Relaxed point defects in TeMg4Se3 (R-3m)

Each is one defect in a periodic cell, named by the atoms that it adds and removes. Nearby atoms may have rearranged, and its site needn't be the most stable one. Unless it was free, the lattice is the bulk crystal's, which may come from another functional.

Te in place of one Mg atom (Mg27Se21Te8, charge +2), loosely relaxed in r2SCAN+rVV10:
56
Lattice="-9.8567 3.4145 0 -1.9713 10.2434 0 -1.9713 -1.1382 -12.8828" pbc="T T T"
Te -9.842 5.648 -12.872
Te -11.761 2.349 -12.837
Te -5.887 5.626 -12.837
Te -7.945 9.142 -12.817
Te -5.936 7.971 -11.353
Mg -5.914 1.219 -11.012
Mg -7.932 4.498 -11.013
Mg -3.877 4.53 -11.016
Mg -11.827 4.625 -11.01
Mg -9.915 7.942 -11.001
Mg -11.765 11.358 -11.028
Se -3.938 0.095 -9.511
Se -9.866 3.394 -9.535
Se -5.927 3.438 -9.532
Se -11.832 6.837 -9.508
Se -7.964 6.78 -9.499
Se -3.868 6.783 -9.51
Se -9.832 10.258 -9.529
Mg -7.882 2.283 -7.965
Mg -5.909 5.699 -7.977
Mg -7.875 9.112 -7.98
Mg -3.943 9.098 -7.993
Mg -3.967 2.327 -7.93
Mg -9.889 5.642 -7.94
Mg -11.782 9.112 -7.942
Se -1.979 1.125 -6.428
Se -7.88 4.567 -6.435
Se -3.934 4.562 -6.426
Se -9.846 7.971 -6.436
Se -5.902 7.973 -6.448
Se -11.836 11.395 -6.431
Se -7.893 11.378 -6.435
Mg -5.914 3.416 -4.959
Mg -9.883 3.438 -4.91
Mg -1.954 3.413 -4.92
Mg -7.881 6.84 -4.931
Mg -3.908 6.856 -4.907
Mg -9.869 10.238 -4.926
Mg -5.917 10.206 -4.916
Se -3.949 2.212 -3.375
Se -7.923 2.317 -3.374
Se -5.858 5.711 -3.368
Se -9.84 5.701 -3.331
Se -1.965 5.683 -3.328
Se -7.889 9.11 -3.327
Se -3.939 9.105 -3.24
Mg -3.931 4.414 -1.968
Mg -8.013 11.432 -1.964
Mg -7.776 4.629 -1.95
Mg -5.964 7.948 -1.853
Mg -1.953 1.199 -1.849
Mg -1.917 7.943 -1.848
Mg -9.854 7.966 -1.794
Te -5.905 3.404 -0.083
Te -1.997 3.449 -0.017
Te -9.819 10.255 -0.016

Te in place of one Mg atom (Mg27Se21Te8, charge +1, atomic moments summing to 0.6 μB), loosely relaxed in r2SCAN+rVV10:
56
Lattice="-9.8567 3.4145 0 -1.9713 10.2434 0 -1.9713 -1.1382 -12.8828" pbc="T T T"
Te -3.941 2.231 -12.877
Te -9.849 5.64 -12.875
Te -11.762 2.305 -12.838
Te -7.928 9.12 -12.815
Te -5.93 7.992 -11.317
Mg -7.894 4.523 -11.08
Mg -3.936 4.542 -11.088
Mg -5.884 1.206 -11.003
Mg -11.846 4.609 -11.004
Mg -9.903 7.943 -11.019
Mg -11.773 11.342 -11.04
Se -9.861 3.4 -9.551
Se -5.944 3.47 -9.549
Se -7.966 6.783 -9.505
Se -3.864 6.782 -9.517
Se -11.827 6.875 -9.529
Se -9.825 10.267 -9.529
Se -3.935 0.267 -9.377
Mg -7.886 2.292 -7.976
Mg -9.896 5.653 -7.965
Mg -5.916 5.712 -7.992
Mg -11.78 9.117 -7.955
Mg -7.847 9.139 -8.002
Mg -3.958 9.132 -8.014
Mg -3.96 2.385 -7.908
Se -5.9 7.985 -6.452
Se -1.953 1.149 -6.399
Se -7.886 4.565 -6.443
Se -3.939 4.576 -6.417
Se -9.832 7.974 -6.445
Se -11.843 11.4 -6.438
Se -7.917 11.397 -6.399
Mg -9.877 3.437 -4.902
Mg -5.931 3.423 -4.933
Mg -1.938 3.418 -4.908
Mg -7.878 6.835 -4.925
Mg -3.91 6.861 -4.898
Mg -9.868 10.239 -4.916
Mg -5.915 10.223 -4.911
Se -3.946 2.226 -3.351
Se -5.887 5.7 -3.398
Se -1.94 5.673 -3.36
Se -7.937 2.312 -3.344
Se -9.834 5.695 -3.314
Se -7.871 9.101 -3.316
Se -3.942 9.111 -3.276
Mg -3.927 4.42 -1.913
Mg -7.763 4.625 -1.912
Mg -8.01 11.412 -1.943
Mg -1.952 1.166 -1.837
Mg -5.931 7.926 -1.82
Mg -1.96 7.917 -1.815
Mg -9.862 7.953 -1.782
Te -3.943 6.609 -0.168
Te -5.932 3.341 -0.059
Te -9.828 10.227 -0.019

Mg in place of one Se atom (Mg29Se20Te7, charge +2), loosely relaxed in r2SCAN+rVV10:
56
Lattice="-9.8567 3.4145 0 -1.9713 10.2434 0 -1.9713 -1.1382 -12.8828" pbc="T T T"
Te -3.973 2.434 -12.776
Te -9.959 5.584 -12.766
Te -11.694 9.047 -12.746
Mg -5.943 1.128 -11.107
Mg -7.86 4.538 -11.107
Mg -5.915 7.97 -11.14
Mg -11.814 11.409 -11.103
Mg -11.919 4.531 -11.033
Mg -3.927 4.641 -11.015
Mg -9.782 7.905 -11.022
Se -9.893 3.393 -9.585
Se -5.92 3.457 -9.586
Se -7.847 6.823 -9.589
Se -3.955 6.871 -9.599
Se -9.835 10.235 -9.572
Se -5.941 10.224 -9.602
Se -11.832 6.813 -9.509
Mg -7.899 2.284 -8.029
Mg -3.951 2.278 -8.017
Mg -9.866 5.675 -8.018
Mg -5.902 5.697 -7.997
Mg -11.826 9.108 -8.022
Mg -7.887 9.107 -8.009
Mg -3.948 9.112 -7.998
Se -5.92 1.149 -6.481
Se -7.896 4.558 -6.475
Se -3.941 4.558 -6.464
Se -9.85 7.971 -6.486
Se -1.976 1.099 -6.419
Se -5.895 7.987 -6.41
Se -11.857 11.39 -6.44
Mg -5.926 3.408 -4.968
Mg -1.953 3.417 -4.961
Mg -7.904 6.848 -4.964
Mg -9.877 10.228 -4.967
Mg -9.829 3.434 -4.949
Mg -3.943 6.799 -4.941
Mg -5.956 10.267 -4.939
Se -3.935 2.284 -3.377
Se -9.858 5.73 -3.36
Se -5.943 5.669 -3.38
Se -1.952 5.697 -3.357
Se -7.895 9.119 -3.351
Se -9.858 12.478 -3.385
Mg -3.946 9.102 -2.344
Mg -7.867 4.507 -1.84
Mg -3.984 4.561 -1.838
Mg -9.848 7.973 -1.782
Mg -7.857 11.411 -1.829
Mg -1.964 1.649 -1.71
Mg -6.358 7.71 -1.723
Mg -11.383 11.118 -1.698
Te -3.951 6.914 -0.237
Te -5.848 10.209 -0.212
Te -2.033 10.207 -0.243
Te -5.91 3.41 -0.018

Mg in place of one Se atom (Mg29Se20Te7, charge -2), loosely relaxed in r2SCAN+rVV10:
56
Lattice="-9.8567 3.4145 0 -1.9713 10.2434 0 -1.9713 -1.1382 -12.8828" pbc="T T T"
Te -11.81 2.298 -12.867
Te -11.789 9.1 -12.862
Te -7.887 9.113 -12.864
Te -3.963 2.35 -12.849
Mg -7.849 4.613 -11.192
Mg -3.983 4.649 -11.164
Mg -5.906 7.975 -11.182
Mg -5.943 1.11 -11.124
Mg -11.838 4.539 -11.105
Mg -9.813 7.976 -11.104
Mg -11.832 11.439 -11.113
Se -3.931 0.013 -9.562
Se -5.91 3.452 -9.612
Se -11.824 6.828 -9.559
Se -7.863 6.823 -9.595
Se -3.966 6.848 -9.583
Se -9.842 3.446 -9.543
Se -9.869 10.275 -9.548
Mg -7.882 2.291 -7.987
Mg -3.924 2.266 -7.972
Mg -9.86 5.653 -7.983
Mg -5.932 5.673 -7.987
Mg -11.838 9.11 -8.014
Mg -7.873 9.115 -8.019
Mg -3.947 9.123 -7.979
Se -7.897 4.53 -6.457
Se -3.932 4.575 -6.467
Se -9.857 7.942 -6.517
Se -5.956 7.951 -6.492
Se -11.818 11.371 -6.501
Se -7.862 11.363 -6.47
Se -1.974 1.057 -6.37
Mg -9.942 10.242 -4.969
Mg -5.877 3.415 -4.945
Mg -1.94 3.354 -4.907
Mg -7.888 6.836 -4.934
Mg -3.978 6.932 -4.758
Mg -9.86 3.269 -4.654
Mg -5.91 10.119 -4.678
Se -7.667 2.229 -3.372
Se -3.965 2.375 -3.364
Se -6.033 5.58 -3.375
Se -1.943 5.551 -3.391
Se -9.773 5.743 -3.389
Se -8.12 9.163 -3.401
Mg -3.953 9.056 -2.821
Mg -6.28 7.895 -1.99
Mg -11.496 11.29 -1.955
Mg -3.987 4.611 -1.863
Mg -1.94 1.372 -1.825
Mg -7.915 4.49 -1.831
Mg -9.902 7.951 -1.816
Mg -7.777 11.384 -1.806
Te -3.952 6.991 -0.291
Te -5.892 3.452 -0.007
Te -7.937 6.822 -0.005

Mg in place of one Se atom (Mg29Se20Te7, charge -4), loosely relaxed in r2SCAN+rVV10:
56
Lattice="-9.8567 3.4145 0 -1.9713 10.2434 0 -1.9713 -1.1382 -12.8828" pbc="T T T"
Te -11.797 2.308 -12.857
Te -7.886 2.277 -12.869
Te -3.952 2.268 -12.867
Te -5.908 5.647 -12.829
Mg -9.848 7.993 -11.163
Mg -5.908 7.963 -11.17
Mg -5.939 1.092 -11.123
Mg -11.822 4.536 -11.092
Mg -7.858 4.546 -11.105
Mg -3.958 4.587 -11.109
Mg -11.848 11.423 -11.107
Se -7.884 6.831 -9.589
Se -11.833 6.87 -9.596
Se -5.919 10.219 -9.562
Se -9.865 10.264 -9.553
Se -9.854 3.439 -9.514
Se -5.922 3.377 -9.524
Se -3.941 6.88 -9.544
Mg -7.885 2.266 -7.955
Mg -3.937 2.275 -7.996
Mg -9.863 5.711 -8.01
Mg -5.933 5.694 -8.002
Mg -11.825 9.128 -8.005
Mg -7.876 9.092 -7.995
Mg -3.943 9.125 -7.911
Se -1.972 1.227 -6.535
Se -3.947 4.584 -6.452
Se -5.957 7.922 -6.5
Se -9.852 7.982 -6.483
Se -11.806 11.36 -6.456
Se -7.899 4.551 -6.437
Se -7.841 11.345 -6.422
Mg -1.935 3.334 -4.884
Mg -5.895 3.413 -4.892
Mg -7.847 6.901 -4.878
Mg -9.931 10.238 -4.867
Mg -9.819 3.411 -4.741
Mg -3.979 6.776 -4.737
Mg -5.924 10.281 -4.728
Se -7.712 2.221 -3.353
Se -1.955 5.517 -3.37
Se -9.744 5.763 -3.371
Se -3.956 2.46 -3.308
Se -6.041 5.59 -3.331
Se -8.063 9.13 -3.334
Mg -3.964 9.109 -3.229
Mg -1.946 1.263 -1.903
Mg -6.016 7.896 -1.904
Mg -1.917 7.914 -1.92
Mg -7.928 4.46 -1.821
Mg -3.986 4.642 -1.798
Mg -9.876 7.959 -1.79
Mg -7.805 11.368 -1.814
Te -7.889 6.804 -0.015
Te -5.917 10.233 -0.032
Te -9.878 10.276 -0.028

Mg in place of one Se atom (Mg29Se20Te7, charge +1, atomic moments summing to 0.3 μB), loosely relaxed in r2SCAN+rVV10:
56
Lattice="-9.8567 3.4145 0 -1.9713 10.2434 0 -1.9713 -1.1382 -12.8828" pbc="T T T"
Te -3.955 2.394 -12.807
Te -9.899 5.624 -12.815
Te -11.695 9.078 -12.77
Mg -5.923 1.108 -11.133
Mg -11.87 4.52 -11.058
Mg -7.844 4.547 -11.122
Mg -3.947 4.647 -11.063
Mg -9.767 7.918 -11.06
Mg -5.915 7.973 -11.148
Mg -11.814 11.433 -11.1
Se -9.861 3.408 -9.559
Se -5.915 3.448 -9.59
Se -7.85 6.828 -9.591
Se -3.949 6.865 -9.578
Se -9.834 10.239 -9.576
Se -5.93 10.23 -9.589
Se -11.826 6.812 -9.532
Mg -7.904 2.288 -8.012
Mg -3.947 2.291 -8.016
Mg -9.872 5.675 -8.01
Mg -5.913 5.676 -7.991
Mg -11.838 9.107 -8.021
Mg -7.896 9.109 -8.015
Mg -3.939 9.115 -7.989
Se -5.928 1.147 -6.485
Se -7.923 4.547 -6.456
Se -9.871 7.97 -6.489
Se -1.988 1.105 -6.415
Se -3.945 4.565 -6.449
Se -5.922 7.977 -6.434
Se -11.875 11.39 -6.417
Mg -5.924 3.376 -4.952
Mg -7.899 6.848 -4.961
Mg -1.965 3.424 -4.933
Mg -4.018 6.833 -4.862
Mg -9.908 10.228 -4.947
Mg -5.973 10.239 -4.925
Mg -9.888 3.43 -4.829
Se -3.906 2.251 -3.366
Se -5.981 5.554 -3.39
Se -9.81 5.797 -3.362
Se -7.965 9.14 -3.38
Se -9.835 12.476 -3.362
Se -1.993 5.717 -3.339
Mg -4.032 9.092 -2.517
Mg -6.298 7.696 -1.865
Mg -7.887 4.492 -1.821
Mg -3.977 4.564 -1.828
Mg -9.851 8.005 -1.785
Mg -7.837 11.405 -1.831
Mg -1.864 1.559 -1.742
Mg -11.439 11.204 -1.694
Te -3.922 6.906 -0.186
Te -5.82 10.213 -0.227
Te -11.821 13.642 -0.087
Te -5.885 3.415 -0.018

Mg in place of one Se atom (Mg29Se20Te7, charge -1, atomic moments summing to 0.3 μB), loosely relaxed in r2SCAN+rVV10:
56
Lattice="-9.8567 3.4145 0 -1.9713 10.2434 0 -1.9713 -1.1382 -12.8828" pbc="T T T"
Te -3.972 2.37 -12.835
Te -11.779 9.118 -12.842
Mg -7.841 4.597 -11.19
Mg -5.906 7.964 -11.184
Mg -5.956 1.119 -11.12
Mg -11.842 4.535 -11.107
Mg -3.98 4.665 -11.142
Mg -9.803 7.972 -11.096
Mg -11.832 11.447 -11.115
Se -9.847 3.438 -9.554
Se -5.916 3.462 -9.606
Se -11.828 6.822 -9.554
Se -7.864 6.823 -9.602
Se -3.964 6.857 -9.587
Se -5.914 10.241 -9.571
Se -9.869 10.259 -9.556
Mg -7.886 2.286 -8.003
Mg -3.925 2.261 -7.993
Mg -9.871 5.656 -7.991
Mg -5.939 5.672 -7.985
Mg -11.831 9.099 -8.026
Mg -7.883 9.108 -8.016
Mg -3.948 9.129 -7.984
Se -5.892 1.13 -6.482
Se -3.932 4.561 -6.465
Se -9.864 7.938 -6.509
Se -5.941 7.947 -6.466
Se -11.833 11.361 -6.477
Se -1.981 1.068 -6.381
Se -7.916 4.52 -6.447
Mg -9.933 10.242 -4.964
Mg -5.87 3.403 -4.938
Mg -1.935 3.366 -4.908
Mg -7.903 6.833 -4.936
Mg -3.979 6.872 -4.829
Mg -9.86 3.28 -4.698
Mg -5.929 10.126 -4.719
Se -7.688 2.25 -3.377
Se -3.923 2.325 -3.352
Se -5.994 5.607 -3.394
Se -1.971 5.589 -3.385
Se -9.8 5.727 -3.364
Se -8.106 9.161 -3.404
Mg -3.949 9.039 -2.771
Mg -6.279 7.911 -1.963
Mg -3.993 4.595 -1.856
Mg -11.475 11.295 -1.911
Mg -1.936 1.416 -1.757
Mg -7.888 4.499 -1.837
Mg -9.899 7.965 -1.81
Mg -7.791 11.394 -1.82
Te -3.945 6.958 -0.273
Te -9.832 3.441 -0.029
Te -5.904 3.446 -0.019
Te -7.906 6.821 -0.01
Te -5.913 10.277 -0.014

Mg in place of one Se atom (Mg29Se20Te7, charge -3, atomic moments summing to 0.3 μB), relaxed in r2SCAN+rVV10:
56
Lattice="-9.8567 3.4145 0 -1.9713 10.2434 0 -1.9713 -1.1382 -12.8828" pbc="T T T"
Te -11.8 2.295 -12.86
Te -7.88 2.285 -12.873
Te -3.96 2.284 -12.86
Te -11.821 9.124 -12.879
Mg -5.913 7.957 -11.163
Mg -5.942 1.102 -11.113
Mg -11.827 4.537 -11.093
Mg -7.843 4.563 -11.125
Mg -3.975 4.602 -11.116
Mg -9.828 7.983 -11.13
Mg -11.836 11.423 -11.103
Se -7.879 6.826 -9.578
Se -11.833 6.858 -9.577
Se -3.952 6.873 -9.552
Se -5.914 10.224 -9.558
Se -9.864 10.263 -9.551
Se -9.85 3.438 -9.525
Se -5.916 3.397 -9.543
Mg -7.892 2.273 -7.978
Mg -3.932 2.273 -7.994
Mg -9.876 5.696 -7.999
Mg -5.931 5.688 -7.996
Mg -11.822 9.122 -8.011
Mg -7.889 9.093 -8.006
Mg -3.939 9.124 -7.93
Se -1.986 1.178 -6.481
Se -5.963 7.942 -6.489
Se -9.861 7.968 -6.48
Se -11.804 11.355 -6.476
Se -7.899 4.545 -6.433
Se -3.938 4.582 -6.448
Se -7.867 11.354 -6.446
Mg -5.897 3.402 -4.896
Mg -1.932 3.359 -4.884
Mg -7.861 6.882 -4.883
Mg -9.937 10.238 -4.89
Mg -3.995 6.793 -4.791
Mg -5.982 10.255 -4.79
Mg -9.801 3.396 -4.747
Se -1.973 5.567 -3.35
Se -9.76 5.774 -3.362
Se -8.054 9.144 -3.36
Se -7.72 2.214 -3.335
Se -3.939 2.393 -3.336
Se -6.026 5.58 -3.339
Mg -3.96 9.111 -3.19
Mg -6.06 7.908 -1.901
Mg -11.69 11.332 -1.876
Mg -1.919 1.282 -1.833
Mg -7.919 4.475 -1.816
Mg -3.989 4.609 -1.807
Mg -9.875 7.97 -1.794
Mg -7.797 11.371 -1.802
Te -7.894 6.809 -0.012
Te -3.932 6.82 -0.016
Te -5.913 10.251 -0.001

Mg in place of one Te atom (Mg29Se21Te6, charge +4), loosely relaxed in r2SCAN+rVV10:
56
Lattice="-9.8567 3.4145 0 -1.9713 10.2434 0 -1.9713 -1.1382 -12.8828" pbc="T T T"
Te -7.732 9.031 -12.879
Te -11.849 9.166 -12.852
Te -3.975 2.19 -12.828
Te -9.905 5.601 -12.808
Mg -5.95 1.098 -11.013
Mg -7.83 4.527 -11.027
Mg -3.934 4.577 -11.002
Mg -9.883 7.99 -11.029
Mg -6.029 7.851 -10.9
Mg -11.696 11.28 -10.904
Mg -11.811 4.781 -10.593
Se -9.873 3.38 -9.56
Se -3.946 6.897 -9.608
Se -5.877 10.222 -9.582
Se -5.916 3.394 -9.55
Se -7.946 6.777 -9.519
Se -9.797 10.198 -9.499
Se -11.831 6.961 -9.433
Mg -7.868 2.275 -7.961
Mg -5.94 5.673 -7.995
Mg -3.924 9.093 -7.963
Mg -3.975 2.265 -7.942
Mg -9.852 5.685 -7.891
Mg -11.814 9.147 -7.915
Mg -7.882 9.052 -7.947
Se -3.974 4.578 -6.498
Se -5.892 7.964 -6.49
Se -7.893 11.341 -6.461
Se -1.973 1.133 -6.393
Se -7.913 4.539 -6.392
Se -11.802 11.352 -6.443
Se -9.84 7.9 -6.344
Mg -5.942 3.388 -5.034
Mg -2.084 3.425 -5.004
Mg -3.897 6.816 -4.989
Mg -7.784 6.878 -4.957
Mg -5.964 10.185 -4.983
Mg -9.86 3.332 -4.906
Mg -9.819 10.185 -4.906
Se -4.086 2.338 -3.416
Se -1.946 5.552 -3.372
Se -5.821 5.74 -3.434
Se -7.852 9.048 -3.295
Se -3.91 9.027 -3.337
Se -9.887 12.413 -3.318
Se -9.853 5.433 -3.063
Mg -2.409 1.031 -2.172
Mg -7.482 4.438 -2.154
Mg -1.962 7.734 -1.96
Mg -3.945 4.559 -1.837
Mg -5.879 7.905 -1.842
Mg -9.847 8.072 -1.803
Mg -7.899 11.325 -1.794
Mg -9.908 5.048 -0.549
Te -6.057 3.417 -0.002
Te -3.856 6.853 -0.014

Mg in place of one Te atom (Mg29Se21Te6, charge +1, atomic moments summing to 0.3 μB), loosely relaxed in r2SCAN+rVV10:
56
Lattice="-9.8567 3.4145 0 -1.9713 10.2434 0 -1.9713 -1.1382 -12.8828" pbc="T T T"
Te -5.816 5.745 -12.876
Te -7.76 9.088 -12.876
Mg -5.949 1.143 -11.1
Mg -3.905 4.515 -11.106
Mg -7.87 4.589 -11.117
Mg -9.848 7.981 -11.136
Mg -11.831 4.572 -10.902
Mg -5.935 7.95 -10.905
Mg -11.798 11.378 -10.897
Se -5.916 3.413 -9.585
Se -7.917 6.821 -9.558
Se -9.83 3.435 -9.502
Se -3.943 6.812 -9.499
Se -11.825 6.856 -9.548
Se -9.837 10.234 -9.545
Se -5.935 10.25 -9.496
Mg -7.859 2.289 -7.973
Mg -3.959 2.286 -7.985
Mg -9.85 5.699 -7.956
Mg -5.927 5.671 -7.991
Mg -11.822 9.108 -7.964
Mg -7.891 9.107 -7.972
Mg -3.942 9.107 -7.966
Se -5.932 7.959 -6.454
Se -5.914 1.14 -6.445
Se -1.978 1.15 -6.446
Se -3.946 4.546 -6.445
Se -7.868 4.566 -6.436
Se -9.853 7.979 -6.445
Se -11.821 11.375 -6.445
Mg -9.858 3.418 -4.925
Mg -5.906 3.415 -4.918
Mg -1.978 3.415 -4.925
Mg -3.948 6.827 -4.935
Mg -7.874 6.854 -4.899
Mg -9.84 10.238 -4.905
Mg -5.939 10.237 -4.915
Se -7.865 2.274 -3.396
Se -9.858 5.712 -3.391
Se -3.969 9.091 -3.387
Se -3.96 2.289 -3.342
Se -5.88 5.704 -3.334
Se -1.975 5.668 -3.343
Se -7.885 9.11 -3.305
Mg -1.995 1.142 -1.981
Mg -7.861 4.579 -1.996
Mg -1.973 7.951 -1.99
Mg -3.952 4.543 -1.755
Mg -5.93 7.936 -1.772
Mg -9.897 8.01 -1.783
Mg -7.853 11.381 -1.791
Te -1.946 3.281 -0.001
Mg -9.837 3.413 -0.004
Te -6.047 3.438 -0.015
Te -7.986 6.775 -0.015
Te -9.89 10.383 -0.004

Mg in place of one Te atom (Mg29Se21Te6, charge +3, atomic moments summing to 0.3 μB), loosely relaxed in r2SCAN+rVV10:
56
Lattice="-9.8567 3.4145 0 -1.9713 10.2434 0 -1.9713 -1.1382 -12.8828" pbc="T T T"
Te -3.923 2.081 -12.858
Te -7.795 9.027 -12.872
Te -11.869 9.15 -12.864
Te -9.934 5.574 -12.846
Mg -7.849 4.55 -11.063
Mg -9.875 7.979 -11.064
Mg -5.946 1.102 -11.039
Mg -3.936 4.547 -11.044
Mg -5.979 7.892 -10.973
Mg -11.758 11.321 -10.984
Mg -11.832 4.763 -10.657
Se -9.874 3.396 -9.566
Se -5.913 3.396 -9.569
Se -3.95 6.886 -9.602
Se -5.894 10.224 -9.558
Se -7.929 6.801 -9.538
Se -11.837 6.95 -9.464
Se -9.828 10.219 -9.522
Mg -7.869 2.27 -7.978
Mg -5.934 5.69 -8.005
Mg -7.888 9.07 -7.963
Mg -3.938 9.094 -7.961
Mg -3.977 2.279 -7.943
Mg -9.848 5.697 -7.918
Mg -11.819 9.161 -7.937
Se -3.964 4.584 -6.492
Se -5.905 7.968 -6.467
Se -7.895 11.351 -6.457
Se -1.973 1.145 -6.403
Se -7.907 4.547 -6.415
Se -9.843 7.919 -6.362
Se -11.812 11.373 -6.436
Mg -5.94 3.404 -5.022
Mg -2.051 3.436 -4.975
Mg -3.894 6.833 -4.966
Mg -5.954 10.196 -4.956
Mg -9.867 3.381 -4.886
Mg -7.825 6.857 -4.923
Mg -9.825 10.195 -4.892
Se -4.063 2.338 -3.411
Se -5.812 5.746 -3.425
Se -1.946 5.594 -3.343
Se -7.863 9.056 -3.293
Se -3.923 9.067 -3.306
Se -9.872 12.445 -3.333
Se -9.836 5.471 -3.082
Mg -2.36 1.098 -2.087
Mg -7.499 4.481 -2.127
Mg -1.965 7.836 -1.898
Mg -3.919 4.553 -1.812
Mg -5.903 7.902 -1.805
Mg -9.864 7.995 -1.784
Mg -7.906 11.323 -1.793
Mg -9.83 4.614 -0.4
Te -6.003 3.408 -0.024
Te -3.855 6.819 -0.003

One Te vacancy (Mg64Se48Te15, charge +2), relaxed in r2SCAN+rVV10:
127
Lattice="-15.7708 0 0 -7.8854 -13.6579 0 -7.8854 4.5526 12.8828" pbc="T T T"
Te -19.839 -13.656 -0.001
Te -9.793 -10.358 -0.001
Te -5.98 -10.356 0.001
Te -19.712 -6.828 0.003
Te -11.827 -6.829 0.003
Te -7.885 -6.838 0.009
Te -9.866 -3.41 0.009
Te -5.904 -3.411 0.009
Te -17.675 -3.301 0
Te -13.862 -3.301 0.001
Te -7.885 0.001 0.003
Te -3.817 -0.001 0.001
Mg -19.694 -11.368 1.788
Mg -15.772 -11.376 1.782
Mg -11.849 -11.371 1.789
Mg -21.684 -7.962 1.782
Mg -17.737 -7.969 1.783
Mg -13.803 -7.97 1.783
Mg -9.857 -7.965 1.782
Mg -19.714 -4.554 1.782
Mg -15.769 -4.575 1.787
Mg -11.824 -4.555 1.783
Mg -7.885 -4.552 1.787
Mg -9.854 -1.138 1.781
Mg -5.918 -1.14 1.782
Mg -23.657 -11.223 1.944
Mg -17.878 -1.218 1.945
Mg -13.663 -1.216 1.944
Se -19.726 -9.109 3.325
Se -15.771 -9.106 3.326
Se -11.815 -9.11 3.325
Se -21.684 -5.691 3.329
Se -17.743 -5.677 3.325
Se -13.797 -5.677 3.325
Se -9.856 -5.691 3.329
Se -7.886 -2.276 3.328
Se -15.771 -2.23 3.287
Se -17.704 1.117 3.288
Se -13.838 1.116 3.288
Se -9.868 1.13 3.325
Se -5.904 1.13 3.326
Se -23.656 -9.057 3.369
Se -19.754 -2.301 3.37
Se -11.787 -2.301 3.37
Mg -25.632 -10.226 4.912
Mg -21.679 -10.224 4.913
Mg -17.741 -10.243 4.879
Mg -13.801 -10.243 4.879
Mg -23.655 -6.801 4.897
Mg -19.723 -6.822 4.884
Mg -15.77 -6.831 4.88
Mg -11.816 -6.824 4.884
Mg -21.71 -3.428 4.897
Mg -17.755 -3.428 4.913
Mg -13.785 -3.429 4.913
Mg -9.832 -3.429 4.897
Mg -19.733 -0.004 4.913
Mg -15.771 0 4.92
Mg -11.81 -0.004 4.912
Mg -7.886 -0.012 4.883
Se -23.656 -11.376 6.444
Se -21.688 -7.96 6.442
Se -17.747 -7.964 6.44
Se -13.794 -7.963 6.44
Se -9.852 -7.961 6.441
Se -19.722 -4.552 6.442
Se -15.77 -4.552 6.442
Se -11.819 -4.553 6.442
Se -7.885 -4.552 6.442
Se -17.747 -1.142 6.444
Se -13.794 -1.142 6.443
Se -9.853 -1.145 6.441
Se -5.918 -1.145 6.442
Se -11.828 2.276 6.442
Se -7.885 2.27 6.439
Se -3.942 2.276 6.442
Mg -23.655 -9.094 8
Mg -19.731 -9.1 7.971
Mg -15.77 -9.105 7.962
Mg -11.808 -9.1 7.971
Mg -21.709 -5.677 7.987
Mg -17.756 -5.676 7.97
Mg -13.785 -5.677 7.97
Mg -9.831 -5.677 7.987
Mg -19.725 -2.281 7.999
Mg -15.771 -2.274 8.004
Mg -11.818 -2.283 7.999
Mg -7.886 -2.304 7.986
Mg -17.74 1.137 8.004
Mg -13.801 1.137 8.004
Mg -9.861 1.119 7.97
Mg -5.909 1.12 7.971
Se -19.754 -6.804 9.514
Se -11.786 -6.804 9.513
Se -7.885 -0.049 9.515
Se -25.637 -10.235 9.558
Se -21.674 -10.235 9.559
Se -17.702 -10.222 9.595
Se -13.837 -10.222 9.595
Se -15.77 -6.875 9.596
Se -23.655 -6.83 9.555
Se -21.684 -3.414 9.554
Se -17.744 -3.428 9.558
Se -13.797 -3.428 9.559
Se -9.857 -3.414 9.555
Se -19.726 0.005 9.559
Se -15.77 0.001 9.558
Se -11.815 0.004 9.559
Mg -17.879 -7.889 10.938
Mg -13.663 -7.887 10.938
Mg -7.884 2.118 10.939
Mg -25.623 -7.966 11.102
Mg -21.687 -7.967 11.103
Mg -23.656 -4.553 11.096
Mg -19.716 -4.549 11.101
Mg -15.772 -4.531 11.096
Mg -11.827 -4.549 11.102
Mg -21.683 -1.141 11.103
Mg -17.738 -1.135 11.101
Mg -13.803 -1.137 11.102
Mg -9.857 -1.143 11.102
Mg -19.692 2.266 11.095
Mg -15.769 2.272 11.102
Mg -11.846 2.264 11.095
Te -25.637 -5.694 12.874
Te -21.675 -5.695 12.874
Te -23.655 -2.267 12.873
